Relaxed point defects in Ca2GeO4 (Pnma)

Each is one defect in a periodic cell, named by the atoms that it adds and removes. Nearby atoms may have rearranged, and its site needn't be the most stable one. Unless it was free, the lattice is the bulk crystal's, which may come from another functional.

O in place of one Ge atom (Ca32Ge15O65, charge -5, atomic moments summing to 0.9 μB), loosely relaxed in r2SCAN:
112
Lattice="0 -6.7777 -10.4765 0 6.7777 -10.4765 11.3875 -6.7777 0" pbc="T T T"
O 1.758 -0.299 -19.562
Ge 1.079 -1.679 -18.667
Ca 5.713 -3.415 -18.328
Ge 10.291 -5.138 -17.934
O 3.693 -0.229 -17.346
O 9.512 -3.734 -17.153
O 0.522 1.613 -17.172
O 9.51 -6.538 -17.138
O 6.861 -1.798 -17.1
O 0.964 -1.721 -16.914
O 6.202 -5.161 -16.824
O 3.882 -3.606 -16.836
Ge 4.606 -5.01 -16.012
Ca 3.228 -1.601 -15.811
Ca 11.373 -6.822 -15.665
Ca 8.183 -5.116 -15.675
Ca 0.001 -3.416 -15.671
Ca 0.045 3.347 -15.706
Ge 6.825 -1.741 -15.348
O 5.202 -1.755 -14.586
O 7.577 -7.07 -14.544
O 10.322 -5.123 -14.458
O 7.592 -3.156 -14.541
O 10.845 -8.512 -14.161
O 4.695 -5.032 -14.247
O 1.845 -3.166 -14.2
O 1.842 -0.333 -14.22
O 4.654 1.661 -14.024
Ge 1.108 -1.743 -13.418
Ca 2.628 1.649 -13.214
Ca 5.718 -6.788 -13.062
Ca 2.517 -5.1 -13.113
Ca 8.902 -1.722 -13.061
Ca 5.686 0.039 -13.135
Ca 8.858 -8.507 -13.03
Ca 5.735 -3.357 -13.021
Ge 10.317 -5.133 -12.691
O 9.495 -10.477 -11.932
O 6.79 -8.498 -11.873
O 9.509 -6.526 -11.923
O 0.525 -5.104 -11.946
O 9.55 -3.708 -11.937
O 6.889 -1.67 -11.908
O 0.557 1.64 -11.944
O 1.069 -1.748 -11.667
O 1.051 5.056 -11.669
O 3.841 -6.516 -11.631
O 6.251 -5.095 -11.551
O 3.833 -3.7 -11.643
O 3.837 0.202 -11.521
O 6.224 1.708 -11.5
O 3.765 3.086 -11.503
Ge 4.595 -5.097 -10.827
Ge 4.574 1.655 -10.804
Ca 11.342 -0.031 -10.463
Ca 11.375 -10.175 -10.37
Ca 3.206 -8.467 -10.431
Ca 3.24 -1.782 -10.357
Ca 0.023 -0.081 -10.382
Ca 8.181 1.658 -10.396
Ca 0.02 3.347 -10.445
Ca 8.206 -5.109 -10.31
Ge 6.859 -8.52 -10.108
Ge 6.945 -1.693 -10.139
O 5.314 -1.841 -9.509
O 5.229 -8.519 -9.393
O 7.713 -7.158 -9.367
O 7.845 -3.038 -9.429
O 7.627 -9.931 -9.312
O 7.575 -0.259 -9.282
O 10.282 -11.921 -9.214
O 10.356 -5.103 -9.21
O 4.594 -5.124 -9.098
O 1.793 -3.284 -9.084
O 10.826 -1.733 -8.954
O 1.826 -0.213 -9.034
O 4.598 1.653 -9.03
O 11.023 -8.513 -8.863
O 1.868 3.679 -8.945
Ge 1.471 -1.773 -8.118
Ca 2.501 1.687 -7.865
Ca 9.005 -8.479 -7.814
Ca 2.616 -5.265 -7.754
Ca 8.836 -1.733 -7.769
Ca 5.305 -0.235 -7.827
Ca 5.684 -6.754 -7.724
Ca 5.478 -3.448 -7.703
O 3.368 -1.762 -7.69
Ge 10.311 -5.09 -7.449
O 6.731 -5.032 -6.942
O 9.58 -6.514 -6.68
O 9.593 -3.656 -6.673
O 0.559 1.697 -6.69
O 6.713 -1.667 -6.615
O 3.622 -3.68 -6.435
O 0.943 -1.727 -6.4
O 3.679 0.435 -6.207
Ca 3.17 -1.747 -5.386
Ca 8.066 -5.086 -5.31
Ca 0.014 -0.028 -5.225
Ge 6.768 -1.689 -4.862
O 7.627 -7.117 -4.122
O 7.569 -3.084 -4.098
O 5.143 -1.636 -4.108
O 10.342 -5.102 -3.99
O 10.863 -8.505 -3.717
O 1.86 -3.126 -3.722
O 1.85 -0.281 -3.696
Ge 1.108 -1.717 -2.954
Ca 5.604 -3.446 -2.664
Ge 10.288 -5.093 -2.238
O 9.505 -6.509 -1.472

Ca in place of one O atom (Ca33Ge16O63, charge +2), loosely relaxed in r2SCAN:
112
Lattice="0 -6.7777 -10.4765 0 6.7777 -10.4765 11.3875 -6.7777 0" pbc="T T T"
O 1.886 -0.313 -19.455
Ge 1.096 -1.728 -18.696
Ca 5.756 -3.424 -18.355
Ge 10.229 -5.082 -17.971
O 9.47 -6.489 -17.183
O 9.469 -3.675 -17.183
O 0.477 1.695 -17.225
O 6.713 -1.639 -17.142
O 3.854 -3.664 -16.911
O 1.044 -1.729 -16.937
O 3.741 0.311 -16.874
O 6.246 -5.083 -16.837
Ge 4.594 -5.084 -16.11
Ca 11.385 -6.792 -15.733
Ca 0.026 -3.383 -15.655
Ca 3.148 -1.739 -15.74
Ca 8.185 -5.083 -15.626
Ge 6.757 -1.699 -15.372
O 7.53 -7.072 -14.594
O 7.532 -3.095 -14.593
O 5.129 -1.665 -14.628
O 10.368 -5.084 -14.543
O 4.567 -5.084 -14.359
O 10.843 -8.471 -14.22
O 1.86 -3.097 -14.218
O 1.859 -0.282 -14.244
Ge 1.083 -1.681 -13.45
Ca 2.541 1.694 -13.174
Ca 8.863 -8.466 -13.083
Ca 5.565 -6.772 -13.101
Ca 2.52 -5.084 -13.065
Ca 5.564 -3.397 -13.101
Ca 8.864 -1.701 -13.082
Ca 5.703 -0.027 -13.085
Ge 10.389 -5.085 -12.796
O 9.494 -10.453 -11.962
O 9.569 -6.488 -12.034
O 9.568 -3.681 -12.036
O 0.587 1.695 -11.975
O 6.777 -8.396 -11.875
O 0.521 -5.083 -11.946
O 6.777 -1.773 -11.875
O 6.128 -5.085 -11.687
O 1.025 -1.681 -11.694
O 3.833 0.291 -11.654
O 3.834 3.096 -11.655
O 1.025 5.071 -11.693
O 3.793 -6.487 -11.593
O 3.793 -3.681 -11.594
O 6.249 1.693 -11.613
Ca 8.135 -5.086 -10.902
Ge 4.61 1.693 -10.869
Ge 4.555 -5.084 -10.651
Ca 3.153 -8.479 -10.582
Ca 3.152 -1.69 -10.583
Ca 11.365 -10.153 -10.469
Ca 11.374 -6.774 -10.485
Ca 11.373 -3.393 -10.486
Ca 11.364 -0.014 -10.468
Ca 8.205 1.694 -10.448
Ge 6.781 -8.411 -10.126
Ge 6.78 -1.757 -10.126
O 5.141 -8.538 -9.409
O 5.141 -1.628 -9.409
O 7.631 -0.397 -9.351
O 10.297 -11.86 -9.252
O 7.629 -9.771 -9.35
O 7.419 -6.907 -9.309
O 7.417 -3.261 -9.31
O 10.209 -5.083 -9.226
O 4.693 1.693 -9.111
O 10.841 -8.456 -8.959
O 1.887 -3.078 -8.977
O 10.841 -1.713 -8.958
O 1.84 -0.252 -9.016
O 1.839 3.638 -9.016
Ge 1.096 -1.664 -8.219
Ca 7.891 -5.083 -8.023
Ca 2.593 1.693 -7.957
Ca 5.376 -6.963 -7.863
Ca 2.35 -5.085 -7.895
Ca 5.374 -3.205 -7.865
Ca 5.757 0.034 -7.878
Ca 8.887 -8.52 -7.781
Ca 8.888 -1.645 -7.78
Ge 10.481 -5.084 -7.475
O 9.488 -6.424 -6.772
O 9.488 -3.743 -6.776
O 6.712 -1.752 -6.666
O 0.652 1.694 -6.683
O 6.18 -5.084 -6.574
O 1.044 -1.662 -6.461
O 3.74 -3.702 -6.398
O 3.855 0.273 -6.434
Ge 4.583 -5.084 -5.646
Ca 11.385 -10.153 -5.256
Ca 3.149 -1.652 -5.265
Ca 0.026 -0.007 -5.179
Ca 8.224 -5.084 -4.987
Ge 6.757 -1.692 -4.897
O 5.129 -1.727 -4.151
O 7.547 -7.069 -4.116
O 7.548 -3.098 -4.117
O 10.326 -5.084 -4.003
O 4.735 -5.086 -3.907
O 1.86 -3.108 -3.766
O 10.843 -8.475 -3.744
O 1.86 -0.293 -3.743
Ge 1.084 -1.709 -2.973
Ca 5.703 -3.367 -2.61
Ge 10.293 -5.084 -2.235
O 9.495 -6.492 -1.484

Ca in place of one O atom (Ca33Ge16O63, charge +4), loosely relaxed in r2SCAN:
112
Lattice="0 -6.7777 -10.4765 0 6.7777 -10.4765 11.3875 -6.7777 0" pbc="T T T"
O 1.887 -0.376 -19.477
Ge 1.067 -1.757 -18.704
Ca 5.669 -3.37 -18.326
Ge 10.286 -5.07 -17.989
O 0.561 1.688 -17.288
O 9.493 -6.48 -17.241
O 9.561 -3.652 -17.188
O 6.721 -1.724 -17.098
O 3.732 -3.802 -16.888
O 1.055 -1.751 -16.943
O 6.222 -5.038 -16.782
O 3.831 0.32 -16.803
Ge 4.579 -5.155 -16.088
Ca 3.181 -1.728 -15.761
Ca 11.381 -6.791 -15.735
Ca 0.005 -3.394 -15.679
Ca 8.231 -5.036 -15.644
Ge 6.774 -1.715 -15.34
O 7.589 -7.039 -14.61
O 10.371 -5.068 -14.558
O 5.131 -1.701 -14.609
O 7.524 -3.116 -14.532
O 4.531 -5.186 -14.338
O 10.863 -8.51 -14.238
O 1.879 -3.133 -14.249
O 1.881 -0.309 -14.23
Ge 1.103 -1.723 -13.48
Ca 5.689 0.038 -13.167
Ca 8.867 -8.45 -13.106
Ca 5.738 -6.765 -13.072
Ca 2.455 -5.094 -13.079
Ca 5.62 -3.425 -13.135
Ca 2.518 1.718 -13.149
Ca 8.789 -1.712 -12.998
Ge 10.29 -5.046 -12.807
O 9.539 -6.491 -12.051
O 9.467 -10.422 -11.961
O 9.471 -3.693 -11.993
O 0.524 1.738 -12.015
O 6.791 -8.448 -11.872
O 0.499 -4.971 -11.893
O 6.564 -1.703 -11.859
O 1.079 -1.728 -11.704
O 3.843 0.37 -11.678
O 3.794 -6.506 -11.61
O 6.166 -5.058 -11.58
O 3.741 -3.694 -11.551
O 6.277 1.686 -11.634
O 3.877 3.142 -11.627
O 0.977 5.063 -11.624
Ca 3.286 -1.585 -10.865
Ge 4.664 1.741 -10.872
Ge 4.551 -5.107 -10.808
Ca 11.354 -6.774 -10.688
Ca 11.375 -13.527 -10.453
Ca 11.177 -10.044 -10.498
Ca 3.171 -8.488 -10.545
Ca 8.169 -5.142 -10.55
Ca 11.28 -3.4 -10.474
Ca 8.201 1.686 -10.458
Ge 6.778 -8.475 -10.116
Ge 6.753 -1.726 -10.122
O 5.144 -8.478 -9.357
O 10.229 -5.198 -9.36
O 7.599 -3.121 -9.399
O 7.618 -0.344 -9.403
O 10.34 -11.78 -9.27
O 7.548 -9.895 -9.335
O 7.548 -7.067 -9.321
O 5.125 -1.709 -9.243
O 4.716 1.652 -9.107
O 4.574 -5.066 -9.04
O 10.836 -1.692 -8.98
O 2.101 -0.547 -9.014
O 1.793 3.589 -9.002
O 10.87 -8.285 -8.899
Ca 2.652 1.76 -8.053
Ca 5.974 -3.543 -7.885
Ge 0.733 -0.805 -7.896
Ca 6.048 0.131 -7.855
Ca 8.773 -8.547 -7.797
Ca 5.706 -6.811 -7.842
Ca 2.55 -5.388 -7.824
Ca 8.932 -1.725 -7.826
Ge 10.159 -5.289 -7.624
Ca 3.507 -1.712 -7.648
O 0.527 0.92 -7.221
O 9.728 -3.812 -6.774
O 9.417 -6.59 -6.677
O 6.784 -1.722 -6.672
O 1.278 -1.676 -6.469
O 3.871 -3.59 -6.438
O 3.922 0.135 -6.444
O 6.253 -5.112 -6.323
Ge 4.617 -5.022 -5.6
Ca 0.062 -3.408 -5.286
Ca 8.204 -5.109 -5.135
Ca 11.203 -6.837 -5.049
Ge 6.837 -1.678 -4.906
Ca 3.179 -1.615 -4.804
O 7.622 -3.089 -4.151
O 7.566 -7.085 -4.093
O 5.233 -1.686 -4.098
O 10.344 -5.057 -3.997
O 4.617 -4.979 -3.856
O 10.754 -8.575 -3.72
O 1.824 -3.082 -3.692
O 1.69 -0.284 -3.65
Ge 0.952 -1.742 -2.887
Ca 5.787 -3.373 -2.615
Ge 10.286 -5.051 -2.229
O 9.531 -6.482 -1.493

Ca in place of one O atom (Ca33Ge16O63, charge +3, atomic moments summing to 0.6 μB), loosely relaxed in r2SCAN:
112
Lattice="0 -6.7777 -10.4765 0 6.7777 -10.4765 11.3875 -6.7777 0" pbc="T T T"
O 1.905 -0.303 -19.451
Ge 1.103 -1.714 -18.691
Ca 5.766 -3.434 -18.359
Ge 10.218 -5.083 -17.966
O 9.458 -6.489 -17.18
O 9.457 -3.676 -17.181
O 0.458 1.695 -17.204
O 6.751 -1.665 -17.137
O 3.859 -3.661 -16.906
O 1.043 -1.717 -16.935
O 3.733 0.314 -16.874
O 6.248 -5.083 -16.83
Ge 4.595 -5.084 -16.112
Ca 11.368 -6.792 -15.721
Ca 0.01 -3.372 -15.663
Ca 3.139 -1.733 -15.741
Ca 8.192 -5.083 -15.628
Ge 6.784 -1.697 -15.371
O 7.529 -7.067 -14.578
O 7.529 -3.101 -14.576
O 5.142 -1.651 -14.649
O 10.357 -5.085 -14.533
O 4.564 -5.084 -14.353
O 10.842 -8.472 -14.208
O 1.859 -3.089 -14.222
O 1.859 -0.28 -14.244
Ge 1.083 -1.674 -13.444
Ca 5.592 -6.801 -13.174
Ca 2.45 -5.083 -13.168
Ca 5.591 -3.368 -13.173
Ca 2.537 1.694 -13.17
Ca 8.873 -8.47 -13.062
Ca 8.873 -1.697 -13.062
Ca 5.713 -0.02 -13.086
Ge 10.388 -5.085 -12.788
O 9.499 -10.454 -11.955
O 9.564 -6.486 -12.021
O 0.53 -5.083 -11.953
O 9.564 -3.683 -12.023
O 0.585 1.694 -11.969
O 6.755 -8.374 -11.878
O 6.756 -1.795 -11.878
O 6.123 -5.084 -11.709
O 1.036 -1.678 -11.688
O 3.843 0.292 -11.653
O 3.844 3.094 -11.654
O 1.036 5.068 -11.688
O 3.755 -6.512 -11.618
O 3.755 -3.659 -11.617
O 6.258 1.693 -11.611
Ge 4.527 -5.086 -10.873
Ca 8.156 -5.085 -10.884
Ge 4.621 1.692 -10.868
Ca 3.138 -8.539 -10.556
Ca 3.138 -1.631 -10.555
Ca 11.375 -10.157 -10.471
Ca 11.373 -6.774 -10.479
Ca 11.373 -3.392 -10.48
Ca 11.374 -0.009 -10.47
Ca 8.214 1.694 -10.447
Ge 6.76 -8.389 -10.128
Ge 6.761 -1.778 -10.128
O 7.622 -9.744 -9.362
O 5.126 -8.518 -9.397
O 5.127 -1.65 -9.397
O 7.624 -0.423 -9.363
O 7.365 -6.868 -9.313
O 7.365 -3.3 -9.314
O 10.302 -11.861 -9.245
O 10.198 -5.083 -9.226
O 4.696 1.692 -9.11
O 10.854 -8.466 -8.961
O 1.905 -3.088 -8.972
O 10.854 -1.702 -8.961
O 1.845 -0.259 -9.009
O 1.845 3.646 -9.009
Ge 1.102 -1.676 -8.214
Ca 7.9 -5.083 -8.006
Ca 2.592 1.693 -7.95
Ca 5.769 0.044 -7.882
Ca 8.906 -8.527 -7.79
Ca 5.407 -7.02 -7.783
Ca 2.315 -5.085 -7.847
Ca 5.406 -3.149 -7.785
Ca 8.906 -1.638 -7.79
Ge 10.483 -5.084 -7.475
O 9.49 -6.426 -6.774
O 9.49 -3.741 -6.776
O 6.749 -1.727 -6.661
O 0.652 1.694 -6.679
O 6.164 -5.084 -6.585
O 1.042 -1.672 -6.457
O 3.733 -3.704 -6.397
O 3.861 0.27 -6.43
Ge 4.572 -5.084 -5.639
Ca 3.139 -1.657 -5.264
Ca 11.368 -10.154 -5.243
Ca 0.01 -0.018 -5.187
Ca 8.243 -5.084 -4.978
Ge 6.783 -1.695 -4.895
O 5.142 -1.742 -4.172
O 7.566 -7.07 -4.113
O 7.567 -3.098 -4.113
O 10.34 -5.083 -4
O 4.74 -5.085 -3.905
O 1.859 -3.11 -3.765
O 10.842 -8.474 -3.732
O 1.859 -0.3 -3.746
Ge 1.083 -1.715 -2.968
Ca 5.713 -3.374 -2.61
Ge 10.295 -5.083 -2.232
O 9.499 -6.49 -1.478

Ca in place of one Ge atom (Ca33Ge15O64, charge -2), loosely relaxed in r2SCAN:
112
Lattice="0 -6.7777 -10.4765 0 6.7777 -10.4765 11.3875 -6.7777 0" pbc="T T T"
O 1.792 -0.27 -19.55
Ge 1.069 -1.663 -18.704
Ca 5.684 -3.359 -18.325
Ge 10.303 -5.084 -17.969
O 9.524 -6.488 -17.182
O 9.524 -3.68 -17.183
O 3.721 0.027 -17.176
O 0.545 1.694 -17.222
O 6.783 -1.714 -17.102
O 3.819 -3.685 -16.861
O 0.987 -1.695 -16.949
O 6.235 -5.084 -16.832
Ge 4.6 -5.085 -16.083
Ca 3.187 -1.657 -15.856
Ca 11.382 -10.165 -15.708
Ca 8.203 -5.084 -15.67
Ca 0.024 0.013 -15.713
Ge 6.783 -1.67 -15.346
O 7.557 -7.072 -14.573
O 7.558 -3.095 -14.573
O 5.151 -1.667 -14.597
O 10.321 -5.084 -14.485
O 4.638 -5.085 -14.324
O 10.859 -8.457 -14.211
O 1.858 -3.111 -14.244
O 1.882 -0.272 -14.241
O 4.634 1.692 -13.837
Ge 1.116 -1.687 -13.47
Ca 2.501 -5.084 -13.165
Ca 8.875 -8.469 -13.063
Ca 5.69 -6.797 -13.115
Ca 5.691 -3.372 -13.116
Ca 8.876 -1.699 -13.062
Ca 5.693 0.006 -13.002
Ca 2.556 1.694 -13.039
Ge 10.286 -5.085 -12.725
O 9.496 -10.456 -11.964
O 0.517 -5.083 -11.997
O 9.512 -3.675 -11.95
O 0.52 1.694 -11.956
O 6.802 -8.445 -11.87
O 9.513 -6.494 -11.949
O 6.803 -1.725 -11.87
O 3.82 -6.492 -11.668
O 3.82 -3.673 -11.671
O 1.063 -1.692 -11.71
O 1.062 5.078 -11.709
O 6.242 -5.084 -11.639
O 3.79 0.265 -11.467
O 3.791 3.124 -11.469
O 6.236 1.694 -11.445
Ge 4.602 -5.082 -10.891
Ge 4.583 1.695 -10.758
Ca 11.362 -10.165 -10.499
Ca 3.182 -8.435 -10.479
Ca 3.182 -1.732 -10.479
Ca 0.002 -0.009 -10.473
Ca 11.361 -0.004 -10.5
Ca 0.002 3.394 -10.473
Ca 8.193 -5.084 -10.405
Ca 8.216 1.694 -10.395
Ge 6.828 -8.471 -10.111
Ge 6.83 -1.699 -10.111
O 5.188 -8.485 -9.401
O 5.189 -1.685 -9.401
O 10.325 -11.862 -9.252
O 7.592 -9.881 -9.313
O 7.626 -7.077 -9.349
O 10.35 -5.085 -9.252
O 7.627 -3.092 -9.347
O 7.592 -0.287 -9.315
O 4.635 -5.081 -9.154
O 1.793 -3.121 -9.072
O 10.824 -8.476 -8.993
O 10.823 -1.694 -8.994
O 1.852 -0.305 -8.977
O 4.626 1.694 -8.996
O 1.853 3.692 -8.976
Ge 1.07 -1.728 -8.228
Ca 5.668 -6.753 -7.851
Ca 2.573 -5.084 -7.92
Ca 2.511 1.693 -7.899
Ca 8.874 -8.46 -7.795
Ca 5.669 -3.414 -7.848
Ca 8.874 -1.708 -7.796
Ca 5.686 -0.031 -7.85
Ge 10.315 -5.084 -7.492
O 9.563 -6.503 -6.72
O 9.563 -3.665 -6.721
O 3.722 -3.421 -6.696
O 0.557 1.694 -6.725
O 6.435 -5.085 -6.604
O 6.784 -1.674 -6.626
O 0.988 -1.695 -6.472
O 3.82 0.292 -6.384
Ca 4.517 -5.088 -5.488
Ca 3.187 -1.735 -5.377
Ca 8.157 -5.084 -5.276
Ca 11.382 -6.781 -5.231
Ca 0.024 -3.403 -5.237
Ge 6.784 -1.72 -4.87
O 7.578 -7.06 -4.081
O 7.579 -3.108 -4.082
O 5.151 -1.724 -4.121
O 10.329 -5.084 -4.027
O 1.882 -3.119 -3.762
O 1.858 -0.28 -3.767
O 10.859 -8.49 -3.734
Ge 1.115 -1.703 -2.992
Ca 5.692 -3.398 -2.528
Ge 10.269 -5.084 -2.275
O 9.496 -6.489 -1.487

Ca in place of one Ge atom (Ca33Ge15O64, charge -1, atomic moments summing to 0.8 μB), loosely relaxed in r2SCAN:
112
Lattice="0 -6.7777 -10.4765 0 6.7777 -10.4765 11.3875 -6.7777 0" pbc="T T T"
O 1.823 -0.284 -19.522
Ge 1.074 -1.683 -18.7
Ca 5.699 -3.367 -18.33
Ge 10.321 -5.084 -17.971
O 9.542 -6.488 -17.186
O 9.541 -3.681 -17.187
O 3.708 -0.009 -17.198
O 0.572 1.695 -17.226
O 6.774 -1.692 -17.109
O 3.828 -3.687 -16.862
O 1.02 -1.699 -16.941
O 6.245 -5.084 -16.833
Ge 4.613 -5.085 -16.084
Ca 3.174 -1.747 -15.794
Ca 8.212 -5.085 -15.672
Ca 0.025 0.012 -15.713
Ge 6.787 -1.665 -15.351
O 7.551 -7.075 -14.582
O 7.554 -3.093 -14.582
O 5.15 -1.652 -14.607
O 10.328 -5.084 -14.49
O 4.638 -5.085 -14.325
O 10.866 -8.448 -14.21
O 1.858 -3.105 -14.242
O 1.9 -0.268 -14.247
O 4.633 1.692 -13.863
Ge 1.118 -1.676 -13.466
Ca 2.501 -5.084 -13.16
Ca 8.878 -8.467 -13.065
Ca 5.69 -6.8 -13.116
Ca 5.693 -3.371 -13.117
Ca 8.88 -1.7 -13.063
Ca 5.712 0.014 -13.004
Ca 2.555 1.694 -12.999
Ge 10.285 -5.084 -12.73
O 9.5 -10.453 -11.96
O 9.512 -6.494 -11.955
O 0.52 -5.082 -11.998
O 9.511 -3.675 -11.956
O 0.518 1.695 -11.957
O 6.8 -8.446 -11.873
O 6.8 -1.724 -11.872
O 3.818 -6.493 -11.659
O 3.819 -3.672 -11.663
O 1.07 -1.681 -11.708
O 1.073 5.069 -11.707
O 6.24 -5.085 -11.639
O 3.81 0.267 -11.474
O 3.811 3.121 -11.476
O 6.252 1.693 -11.45
Ge 4.604 -5.082 -10.891
Ge 4.601 1.694 -10.759
Ca 11.365 -10.156 -10.505
Ca 3.19 -8.452 -10.491
Ca 11.381 -6.78 -10.473
Ca 11.382 -3.387 -10.472
Ca 3.187 -1.717 -10.491
Ca 8.201 -5.084 -10.427
Ca 8.229 1.692 -10.389
Ge 6.831 -8.472 -10.116
Ge 6.83 -1.701 -10.114
O 5.191 -8.477 -9.392
O 5.19 -1.693 -9.392
O 10.353 -11.863 -9.254
O 7.597 -9.876 -9.315
O 7.618 -7.07 -9.348
O 7.617 -3.102 -9.345
O 7.596 -0.295 -9.316
O 10.339 -5.084 -9.249
O 4.635 -5.081 -9.146
O 1.813 -3.105 -9.055
O 10.828 -8.474 -8.99
O 10.833 -1.693 -8.988
O 1.855 -0.296 -8.983
O 4.634 1.693 -8.997
O 1.859 3.683 -8.981
Ge 1.07 -1.707 -8.226
Ca 2.535 -5.071 -8.005
Ca 5.714 -6.751 -7.89
Ca 5.705 -3.413 -7.879
Ca 5.698 -0.026 -7.853
Ca 2.509 1.692 -7.899
Ca 8.878 -8.467 -7.795
Ca 8.878 -1.701 -7.797
Ge 10.3 -5.084 -7.489
O 9.533 -6.497 -6.716
O 9.533 -3.671 -6.717
O 3.699 -3.384 -6.72
O 0.541 1.694 -6.723
O 6.776 -1.698 -6.632
O 6.284 -5.091 -6.51
O 1.01 -1.689 -6.468
O 3.828 0.295 -6.386
Ca 4.334 -5.081 -5.462
Ca 8.135 -5.085 -5.256
Ca 3.171 -1.651 -5.328
Ca 11.361 -6.782 -5.226
Ca 0.025 -3.401 -5.237
Ca 11.361 -3.387 -5.227
Ge 6.785 -1.726 -4.874
O 7.581 -7.057 -4.083
O 7.58 -3.112 -4.084
O 5.148 -1.741 -4.13
O 10.309 -5.084 -4.025
O 1.901 -3.124 -3.769
O 1.857 -0.284 -3.766
O 10.867 -8.499 -3.731
Ge 1.121 -1.714 -2.99
Ca 5.711 -3.407 -2.529
Ge 10.267 -5.084 -2.27
O 9.505 -6.494 -1.48
Ca 11.374 -6.787 -0.027

Ge in place of one O atom (Ca32Ge17O63, charge +2), loosely relaxed in r2SCAN:
112
Lattice="0 -6.7777 -10.4765 0 6.7777 -10.4765 11.3875 -6.7777 0" pbc="T T T"
O 2.063 -0.431 -19.588
Ge 1.153 -1.792 -18.721
Ca 5.614 -3.39 -18.31
Ge 10.243 -5.111 -17.972
O 9.477 -6.51 -17.184
O 9.481 -3.692 -17.217
O 0.479 1.663 -17.186
O 6.856 -1.803 -17.121
O 1.142 -1.692 -16.981
O 3.757 -3.694 -16.868
O 6.183 -5.048 -16.811
O 3.926 0.327 -16.819
Ge 4.54 -5.097 -16.076
Ca 11.34 -6.823 -15.712
Ca 8.175 -5.1 -15.66
Ca 11.309 -3.394 -15.703
Ca 3.203 -1.686 -15.743
Ge 6.884 -1.723 -15.361
O 5.219 -1.703 -14.696
O 7.652 -3.106 -14.564
O 7.516 -7.019 -14.511
O 10.313 -5.117 -14.503
O 4.564 -5.122 -14.319
O 1.849 -0.309 -14.271
O 10.844 -8.513 -14.222
O 1.878 -3.112 -14.249
Ge 1.089 -1.713 -13.467
Ca 5.71 -3.394 -13.222
Ca 2.489 1.638 -13.181
Ca 2.526 -5.009 -13.084
Ca 5.707 -0.039 -13.15
Ca 8.877 -8.454 -13.04
Ca 5.638 -6.743 -13.037
Ca 8.878 -1.684 -13.031
Ge 10.284 -5.098 -12.747
O 0.546 -5.067 -11.963
O 9.493 -3.687 -11.979
O 0.525 1.718 -11.979
O 9.511 -10.444 -11.943
O 6.663 -8.452 -11.862
O 9.52 -6.498 -11.94
O 6.76 -1.702 -11.896
O 3.879 -3.57 -11.779
O 6.274 -5.004 -11.73
O 1.058 -1.698 -11.708
O 3.848 0.201 -11.67
O 3.868 2.944 -11.724
O 0.961 5.044 -11.728
O 6.27 1.625 -11.62
O 3.883 -6.444 -11.15
Ge 4.644 1.574 -10.874
Ca 2.991 4.648 -10.792
Ge 4.869 -4.572 -10.641
Ca 8.186 -5.066 -10.485
Ca 0.004 -3.38 -10.479
Ca 11.241 -3.395 -10.479
Ca 3.184 -1.69 -10.549
Ca 0.012 0.009 -10.486
Ca 8.208 1.705 -10.435
Ge 6.685 -8.431 -10.121
Ge 6.806 -1.664 -10.139
O 4.948 -8.415 -9.408
O 5.175 -1.649 -9.368
O 10.339 -11.869 -9.251
O 7.411 -9.84 -9.339
O 7.421 -7.021 -9.335
Ge 3.94 -6.701 -9.322
O 10.263 -5.096 -9.271
O 7.576 -3.075 -9.34
O 7.59 -0.27 -9.343
O 4.626 1.694 -9.119
O 1.839 3.577 -9.082
O 10.863 -8.476 -8.982
O 1.883 -3.123 -8.98
O 10.921 -1.632 -8.958
O 1.88 -0.309 -9.021
Ge 1.104 -1.696 -8.22
Ca 8.906 -8.532 -7.86
Ca 5.721 0.041 -7.859
Ca 2.495 1.625 -7.918
Ca 5.75 -3.271 -7.825
Ca 8.885 -1.684 -7.811
Ca 2.417 -4.901 -7.662
Ca 6.078 -6.728 -7.51
Ge 10.239 -5.092 -7.513
O 0.497 1.656 -6.787
O 9.415 -6.483 -6.744
O 9.53 -3.657 -6.718
O 6.767 -1.638 -6.607
O 1.053 -1.724 -6.461
O 3.846 -3.631 -6.394
O 3.808 0.267 -6.407
O 6.279 -4.912 -6.291
Ge 4.631 -5.013 -5.565
Ca 11.363 -6.778 -5.259
Ca 3.173 -1.659 -5.25
Ca 0.051 3.368 -5.264
Ca 8.265 -4.999 -5.122
Ge 6.774 -1.647 -4.841
O 7.597 -7.046 -4.145
O 7.582 -3.046 -4.074
O 5.141 -1.697 -4.09
O 10.362 -5.067 -4.013
O 10.813 -8.456 -3.773
O 4.639 -5.067 -3.823
O 1.84 -3.11 -3.764
O 1.869 -0.278 -3.713
Ge 1.046 -1.698 -3.017
Ca 5.749 -3.423 -2.631
Ge 10.304 -5.061 -2.255
O 9.537 -6.476 -1.474
Ca 11.37 -6.768 -0.034
